Relaxed structures from a DFT study of the etch step (*O)2SiF2 + MeOH(g) → (*O)SiF2(OCH3) + *OH (MeOH breaking the Si-O back bond) on α-quartz SiO2(0001) with 9.7 geminal silanols per nm²

They can include metastable forms, forms that only their symmetry keeps from distorting, and reference structures, such as a clean host or a free molecule. Many lattices were held, and may come from another functional. Learned potentials proposed many of the starting structures, and made any amorphous part.

A slab (1 C, 2 F, 30 H, 83 O and 35 Si atoms), relaxed in r2SCAN+rVV10 with the first 56 atoms held:
151
Lattice="12.8783 0 0 -6.4392 11.153 0 0 0 27.5" pbc="T T F"
O 4.898 0.035 6
H 0.004 0.703 6.009
O 0.299 1.628 6
H 8.283 2.296 6.009
O 8.578 3.221 6
H 3.683 3.89 6.009
O 3.978 4.815 6
H -0.916 5.483 6.009
O -0.621 6.408 6
H 7.363 7.076 6.009
O 7.658 8.001 6
H 2.764 8.669 6.009
O 3.058 9.595 6
H -1.836 10.263 6.009
H 6.634 0.006 6.192
H 2.035 1.599 6.192
H 10.314 3.192 6.192
H 5.714 4.786 6.192
H 1.115 6.379 6.192
H -3.484 7.972 6.192
H 4.794 9.565 6.192
O 7.541 0.274 6.441
O 2.942 1.867 6.441
O -1.658 3.46 6.441
O 6.621 5.053 6.441
O 2.022 6.647 6.441
O -2.578 8.24 6.441
O 5.701 9.833 6.441
Si 4.106 0.968 7.098
Si -0.493 2.562 7.098
Si 7.786 4.155 7.098
Si 3.187 5.748 7.098
Si -1.413 7.341 7.098
Si 6.866 8.935 7.098
Si 2.267 10.528 7.098
O 9.677 0.513 7.697
O 5.077 2.107 7.697
O 0.478 3.7 7.697
O 8.757 5.293 7.697
O 4.157 6.887 7.697
O -0.442 8.48 7.697
O -5.042 10.073 7.697
O -0.869 1.538 8.291
O 7.41 3.131 8.291
O 2.81 4.724 8.291
O -1.789 6.317 8.291
O 6.49 7.911 8.291
O 1.891 9.504 8.291
O -2.709 11.097 8.291
Si 10.744 0.739 8.89
Si 6.144 2.333 8.89
Si 1.545 3.926 8.89
Si -3.054 5.519 8.89
Si 5.225 7.113 8.89
Si 0.625 8.706 8.89
Si -3.974 10.299 8.89
O 6.618 0.91 9.484
O 2.05 2.524 9.516
O 10.302 4.107 9.5
O 5.708 5.695 9.478
O 1.086 7.289 9.5
O -3.484 8.888 9.484
O 4.802 10.468 9.459
O 10.055 1.571 10.088
O 5.48 3.166 10.102
O 0.857 4.766 10.093
O 9.14 6.384 10.094
O 4.494 7.93 10.068
O -0.072 9.535 10.089
O -4.654 11.14 10.085
Si 4.437 9.43 10.643
Si 1.743 1.47 10.706
Si 10.009 3.063 10.7
Si 5.44 4.665 10.692
Si 0.833 6.254 10.716
Si -3.744 7.88 10.721
Si -0.138 11.028 10.684
O 2.95 9.704 11.205
O 4.829 0.089 11.312
O 0.262 1.689 11.31
O 8.549 3.279 11.349
O 3.981 4.85 11.358
O 7.723 8.205 11.448
O -0.587 6.463 11.456
O -1.743 3.276 11.843
O 6.58 4.932 11.807
O 1.996 6.486 11.818
O -2.575 8.1 11.813
O 5.493 9.599 11.839
O 7.385 0.091 11.866
O 2.834 1.658 11.898
Si 2.311 10.579 12.403
Si 4.164 0.97 12.49
Si -0.437 2.576 12.466
Si 7.87 4.231 12.472
Si 3.283 5.782 12.479
Si 6.861 9.069 12.509
Si -1.329 7.4 12.551
O 9.787 0.557 12.893
O 5.229 2.064 13.011
O 0.643 3.646 12.997
O 8.966 5.294 12.984
O 4.353 6.864 12.995
O -5.185 10.39 12.979
O -0.294 8.508 13.121
H -5.745 11.026 13.451
O -0.834 1.627 13.722
O 2.018 9.64 13.685
O 3.84 0.041 13.78
O 7.396 3.383 13.76
O 2.826 4.917 13.768
O -1.824 6.584 13.85
O 6.484 8.175 13.802
Si 10.718 0.81 14.201
Si 6.184 2.449 14.269
Si 1.577 4.022 14.264
Si -2.987 5.546 14.306
Si 5.277 7.219 14.283
Si 0.791 8.787 14.292
F -3.64 8.917 14.64
O -2.079 4.283 14.796
O 1.486 7.481 14.944
Si -3.376 10.437 14.936
O 4.905 10.649 14.871
O 6.993 1.236 14.969
O 2.331 2.775 14.98
O 6.046 5.963 14.953
H 10.373 3.453 15.1
H 1.049 6.618 15.121
H 4.472 9.794 15.066
H 6.676 0.333 15.179
H 8.907 1.625 15.231
O 9.874 1.763 15.227
H 1.909 1.933 15.227
H -0.308 4.729 15.212
H 5.631 5.105 15.171
H 4.306 3.15 15.269
O 5.264 3.32 15.306
O 0.654 4.915 15.277
H 8.011 6.161 15.342
H 3.378 7.793 15.311
O 4.323 8.039 15.332
O 0.143 9.777 15.42
O 1.793 0.119 15.502
O 8.964 6.074 15.512
H -0.692 9.572 15.857
F -2.366 10.341 16.179
H 6.972 9.84 16.345
C -5.394 10.759 16.632
H 0.303 0.356 16.898
H -4.722 10.58 17.475

A slab (1 C, 2 F, 30 H, 83 O and 35 Si atoms), relaxed in r2SCAN+rVV10 with the first 56 atoms held:
151
Lattice="12.8783 0 0 -6.4392 11.153 0 0 0 27.5" pbc="T T F"
O 4.898 0.035 6
H 0.004 0.703 6.009
O 0.299 1.628 6
H 8.283 2.296 6.009
O 8.578 3.221 6
H 3.683 3.89 6.009
O 3.978 4.815 6
H -0.916 5.483 6.009
O -0.621 6.408 6
H 7.363 7.076 6.009
O 7.658 8.001 6
H 2.764 8.669 6.009
O 3.058 9.595 6
H -1.836 10.263 6.009
H 6.634 0.006 6.192
H 2.035 1.599 6.192
H 10.314 3.192 6.192
H 5.714 4.786 6.192
H 1.115 6.379 6.192
H -3.484 7.972 6.192
H 4.794 9.565 6.192
O 7.541 0.274 6.441
O 2.942 1.867 6.441
O -1.658 3.46 6.441
O 6.621 5.053 6.441
O 2.022 6.647 6.441
O -2.578 8.24 6.441
O 5.701 9.833 6.441
Si 4.106 0.968 7.098
Si -0.493 2.562 7.098
Si 7.786 4.155 7.098
Si 3.187 5.748 7.098
Si -1.413 7.341 7.098
Si 6.866 8.935 7.098
Si 2.267 10.528 7.098
O 9.677 0.513 7.697
O 5.077 2.107 7.697
O 0.478 3.7 7.697
O 8.757 5.293 7.697
O 4.157 6.887 7.697
O -0.442 8.48 7.697
O -5.042 10.073 7.697
O -0.869 1.538 8.291
O 7.41 3.131 8.291
O 2.81 4.724 8.291
O -1.789 6.317 8.291
O 6.49 7.911 8.291
O 1.891 9.504 8.291
O -2.709 11.097 8.291
Si 10.744 0.739 8.89
Si 6.144 2.333 8.89
Si 1.545 3.926 8.89
Si -3.054 5.519 8.89
Si 5.225 7.113 8.89
Si 0.625 8.706 8.89
Si -3.974 10.299 8.89
O 6.617 0.91 9.487
O 2.05 2.524 9.517
O 10.302 4.108 9.5
O 5.709 5.696 9.479
O 1.086 7.288 9.498
O -3.481 8.888 9.483
O 4.8 10.468 9.461
O 10.056 1.572 10.088
O 5.478 3.166 10.101
O 0.857 4.766 10.092
O 9.139 6.383 10.094
O 4.493 7.93 10.068
O -0.07 9.535 10.09
O -4.654 11.139 10.085
Si 4.436 9.43 10.644
Si 1.744 1.469 10.707
Si 10.01 3.063 10.7
Si 5.438 4.665 10.693
Si 0.831 6.255 10.715
Si -3.746 7.88 10.719
Si -0.136 11.028 10.686
O 2.95 9.701 11.21
O 4.831 0.084 11.317
O 0.262 1.688 11.31
O 8.549 3.279 11.348
O 3.979 4.854 11.357
O 7.72 8.207 11.441
O -0.591 6.464 11.451
O -1.742 3.276 11.843
O 6.577 4.928 11.809
O 1.992 6.489 11.817
O -2.581 8.098 11.816
O 5.492 9.598 11.84
O 7.389 0.093 11.867
O 2.835 1.655 11.898
Si 2.311 10.577 12.407
Si 4.163 0.965 12.493
Si -0.436 2.577 12.466
Si 7.869 4.228 12.473
Si 3.281 5.787 12.477
Si -1.332 7.399 12.549
Si 6.862 9.068 12.508
O 9.792 0.55 12.899
O 5.227 2.06 13.015
O 0.646 3.647 12.994
O 8.964 5.292 12.985
O 4.351 6.869 12.993
O -5.184 10.388 12.98
O -0.294 8.505 13.116
H -5.743 11.014 13.466
O -0.834 1.632 13.725
O 2.011 9.641 13.69
O 3.834 0.038 13.783
O 7.398 3.377 13.759
O 2.825 4.925 13.768
O -1.824 6.581 13.848
O 6.488 8.171 13.798
Si 10.725 0.806 14.204
Si 6.183 2.447 14.271
Si 1.577 4.027 14.261
Si -2.987 5.544 14.305
Si 5.278 7.219 14.281
Si 0.784 8.786 14.293
F -3.651 8.929 14.677
O -2.08 4.28 14.794
O 4.924 10.65 14.874
O 6.987 1.235 14.977
O 2.332 2.783 14.98
O 6.042 5.962 14.952
O 1.477 7.484 14.952
Si -3.385 10.453 14.951
H 10.372 3.451 15.1
H 1.042 6.618 15.121
H 4.496 9.794 15.073
H 6.664 0.333 15.186
H 8.911 1.615 15.237
O 9.878 1.753 15.235
H 1.918 1.928 15.203
H -0.311 4.728 15.206
H 5.628 5.102 15.167
H 4.304 3.156 15.266
O 5.263 3.326 15.303
O 0.651 4.918 15.272
H 8.016 6.166 15.344
H 3.383 7.802 15.312
O 4.328 8.045 15.33
O 0.127 9.777 15.416
O 1.779 0.149 15.49
O 8.967 6.074 15.513
H -0.693 9.556 15.873
F -2.384 10.381 16.2
H 7.11 9.886 16.552
C -5.374 10.895 16.682
H 0.232 0.429 16.808
H -4.708 10.941 17.546

A slab (1 C, 2 F, 30 H, 83 O and 35 Si atoms), relaxed in r2SCAN+rVV10 with the first 56 atoms held:
151
Lattice="12.8783 0 0 -6.4392 11.153 0 0 0 27.5" pbc="T T F"
O 4.898 0.035 6
H 0.004 0.703 6.009
O 0.299 1.628 6
H 8.283 2.296 6.009
O 8.578 3.221 6
H 3.683 3.89 6.009
O 3.978 4.815 6
H -0.916 5.483 6.009
O -0.621 6.408 6
H 7.363 7.076 6.009
O 7.658 8.001 6
H 2.764 8.669 6.009
O 3.058 9.595 6
H -1.836 10.263 6.009
H 6.634 0.006 6.192
H 2.035 1.599 6.192
H 10.314 3.192 6.192
H 5.714 4.786 6.192
H 1.115 6.379 6.192
H -3.484 7.972 6.192
H 4.794 9.565 6.192
O 7.541 0.274 6.441
O 2.942 1.867 6.441
O -1.658 3.46 6.441
O 6.621 5.053 6.441
O 2.022 6.647 6.441
O -2.578 8.24 6.441
O 5.701 9.833 6.441
Si 4.106 0.968 7.098
Si -0.493 2.562 7.098
Si 7.786 4.155 7.098
Si 3.187 5.748 7.098
Si -1.413 7.341 7.098
Si 6.866 8.935 7.098
Si 2.267 10.528 7.098
O 9.677 0.513 7.697
O 5.077 2.107 7.697
O 0.478 3.7 7.697
O 8.757 5.293 7.697
O 4.157 6.887 7.697
O -0.442 8.48 7.697
O -5.042 10.073 7.697
O -0.869 1.538 8.291
O 7.41 3.131 8.291
O 2.81 4.724 8.291
O -1.789 6.317 8.291
O 6.49 7.911 8.291
O 1.891 9.504 8.291
O -2.709 11.097 8.291
Si 10.744 0.739 8.89
Si 6.144 2.333 8.89
Si 1.545 3.926 8.89
Si -3.054 5.519 8.89
Si 5.225 7.113 8.89
Si 0.625 8.706 8.89
Si -3.974 10.299 8.89
O 6.627 0.911 9.475
O 2.05 2.524 9.518
O 10.304 4.104 9.489
O 5.706 5.694 9.482
O 1.085 7.291 9.507
O -3.481 8.884 9.472
O 4.789 10.469 9.473
O 10.048 1.57 10.084
O 5.477 3.162 10.104
O 0.853 4.766 10.088
O 9.142 6.379 10.094
O 4.491 7.93 10.068
O -0.061 9.543 10.092
O -4.648 11.14 10.09
Si 1.749 1.471 10.713
Si 10.003 3.063 10.688
Si 5.429 4.662 10.693
Si 0.824 6.251 10.717
Si -3.75 7.88 10.709
Si 4.439 9.427 10.658
Si -0.112 11.038 10.685
O 4.862 0.112 11.326
O 0.27 1.7 11.319
O 8.537 3.285 11.323
O 2.961 9.689 11.254
O 3.969 4.849 11.354
O -0.608 6.45 11.438
O 7.711 8.195 11.418
O -1.758 3.276 11.835
O 6.56 4.92 11.821
O 1.979 6.473 11.831
O -2.584 8.108 11.805
O 5.506 9.592 11.843
O 7.422 0.125 11.852
O 2.847 1.664 11.897
Si 2.328 10.604 12.427
Si 4.177 0.982 12.496
Si -0.439 2.6 12.458
Si 7.868 4.226 12.456
Si 3.273 5.772 12.483
Si -1.33 7.41 12.527
Si 6.874 9.054 12.506
O 9.83 0.563 12.909
O 0.613 3.717 12.956
O 8.959 5.301 12.955
O 4.343 6.847 13.011
O -5.142 10.328 13.008
O 5.213 2.086 13.06
O -0.258 8.498 13.058
H -5.632 10.865 13.647
O -0.821 1.697 13.748
O 1.982 9.718 13.735
O 3.839 0.011 13.756
O 7.43 3.367 13.752
O 2.822 4.894 13.771
O -1.837 6.616 13.84
O 6.502 8.137 13.785
Si 10.764 0.827 14.216
Si 1.517 4.077 14.247
Si 6.215 2.452 14.285
Si -3.014 5.587 14.279
Si 5.279 7.217 14.287
Si 0.759 8.817 14.279
O -2.127 4.33 14.819
O 1.494 7.532 14.936
O 4.996 10.678 14.867
O 7.001 1.211 14.962
O 2.164 2.786 15.005
O 6.044 5.97 14.981
H 10.339 3.485 15.099
H 1.048 6.678 15.128
H 4.572 9.826 15.093
H 6.635 0.336 15.203
O 9.896 1.756 15.249
H -0.363 4.814 15.175
O 0.6 4.994 15.241
H 5.644 5.1 15.187
Si -3.083 10.946 15.246
H 8.934 1.593 15.251
O 5.362 3.372 15.342
H 7.955 6.175 15.291
H 3.385 7.854 15.286
O 4.337 8.068 15.322
O 8.917 6.183 15.441
O -0.033 9.728 15.384
F 1.826 0.102 15.53
H 1.568 2.181 15.459
H 4.441 3.114 15.488
H -0.95 9.451 15.584
O -2.741 9.439 15.711
F 4.127 0.81 16.191
H -3.026 7.833 16.951
C -3.249 8.896 16.953
H -4.332 9.027 17.001
H -2.77 9.394 17.8

A slab (1 C, 2 F, 30 H, 83 O and 35 Si atoms), relaxed in r2SCAN+rVV10 with the first 56 atoms held:
151
Lattice="12.8783 0 0 -6.4392 11.153 0 0 0 27.5" pbc="T T F"
O 4.898 0.035 6
H 0.004 0.703 6.009
O 0.299 1.628 6
H 8.283 2.296 6.009
O 8.578 3.222 6
H 3.683 3.89 6.009
O 3.978 4.815 6
H -0.916 5.483 6.009
O -0.621 6.408 6
H 7.363 7.076 6.009
O 7.658 8.001 6
H 2.764 8.669 6.009
O 3.058 9.595 6
H -1.836 10.263 6.009
H 6.634 0.006 6.192
H 2.035 1.599 6.192
H 10.314 3.192 6.192
H 5.714 4.786 6.192
H 1.115 6.379 6.192
H -3.484 7.972 6.192
H 4.794 9.565 6.192
O 7.541 0.274 6.441
O 2.942 1.867 6.441
O -1.658 3.46 6.441
O 6.621 5.054 6.441
O 2.022 6.647 6.441
O -2.578 8.24 6.441
O 5.701 9.833 6.441
Si 4.106 0.968 7.098
Si -0.493 2.562 7.098
Si 7.786 4.155 7.098
Si 3.186 5.748 7.098
Si -1.413 7.342 7.098
Si 6.866 8.935 7.098
Si 2.267 10.528 7.098
O 9.677 0.514 7.697
O 5.077 2.107 7.697
O 0.478 3.7 7.697
O 8.757 5.293 7.697
O 4.157 6.887 7.697
O -0.442 8.48 7.697
O -5.042 10.073 7.697
O -0.869 1.538 8.291
O 7.41 3.131 8.291
O 2.81 4.724 8.291
O -1.789 6.317 8.291
O 6.49 7.911 8.291
O 1.891 9.504 8.291
O -2.709 11.097 8.291
Si 10.744 0.739 8.89
Si 6.144 2.333 8.89
Si 1.545 3.926 8.89
Si -3.054 5.519 8.89
Si 5.224 7.113 8.89
Si 0.625 8.706 8.89
Si -3.974 10.299 8.89
O 6.624 0.911 9.479
O 2.041 2.522 9.519
O 10.304 4.105 9.494
O 5.708 5.695 9.479
O 1.085 7.29 9.501
O -3.485 8.885 9.48
O 4.791 10.469 9.471
O 10.054 1.572 10.089
O 5.476 3.167 10.1
O 0.855 4.767 10.091
O 9.143 6.376 10.094
O 4.5 7.932 10.073
O -0.068 9.539 10.09
O -4.651 11.138 10.088
Si 1.741 1.467 10.712
Si 10.015 3.064 10.698
Si 5.438 4.665 10.694
Si 0.823 6.254 10.714
Si -3.757 7.874 10.712
Si 4.45 9.429 10.661
Si -0.121 11.034 10.684
O 4.851 0.106 11.325
O 0.264 1.679 11.326
O 2.969 9.684 11.254
O 8.556 3.285 11.352
O 3.98 4.86 11.36
O -0.606 6.461 11.44
O 7.693 8.166 11.411
O -1.735 3.28 11.836
O 6.577 4.927 11.812
O 1.981 6.485 11.823
O -2.597 8.103 11.816
O 5.522 9.61 11.842
O 7.413 0.108 11.852
O 2.842 1.67 11.892
Si 2.319 10.587 12.425
Si 4.19 1.018 12.478
Si -0.433 2.581 12.471
Si 7.878 4.24 12.47
Si 3.279 5.793 12.476
Si -1.336 7.411 12.534
Si 6.886 9.052 12.501
O 9.809 0.552 12.916
O 5.244 2.141 12.967
O 0.651 3.663 12.978
O 8.968 5.314 12.974
O 4.344 6.881 12.993
O -5.068 10.293 12.969
O -0.272 8.508 13.069
O 1.973 9.686 13.724
H -5.422 10.795 13.719
O 3.896 0.123 13.798
O -0.843 1.685 13.756
O 7.419 3.4 13.773
O 2.827 4.936 13.774
O -1.82 6.609 13.847
O 6.494 8.168 13.801
Si 10.735 0.83 14.222
Si 6.184 2.481 14.25
Si 1.566 4.048 14.253
Si -3 5.589 14.301
Si 5.271 7.232 14.28
Si 0.754 8.794 14.287
O -2.11 4.325 14.823
O 6.96 1.231 14.928
O 4.939 10.683 14.908
O 2.305 2.802 14.992
O 6.024 5.974 14.963
O 1.447 7.506 14.974
H 10.345 3.488 15.108
H 1.027 6.625 15.107
H 4.513 9.821 15.089
H 6.563 0.394 15.23
H 8.903 1.622 15.233
O 9.867 1.771 15.243
H 1.854 1.973 15.226
H -0.33 4.757 15.187
H 5.609 5.113 15.17
Si -3.093 10.748 15.18
H 4.307 3.166 15.274
O 5.264 3.341 15.298
O 0.633 4.946 15.252
H 7.981 6.19 15.316
H 3.377 7.833 15.303
O 4.322 8.07 15.323
F -3.032 9.179 15.276
O 0.009 9.738 15.405
O 1.842 0.135 15.496
O 8.939 6.168 15.475
H -0.513 9.312 16.09
F 4.275 0.119 16.355
H -5.496 9.733 16.558
H 0.193 0.18 16.722
C -5.3 10.802 16.669
H -4.702 10.99 17.564
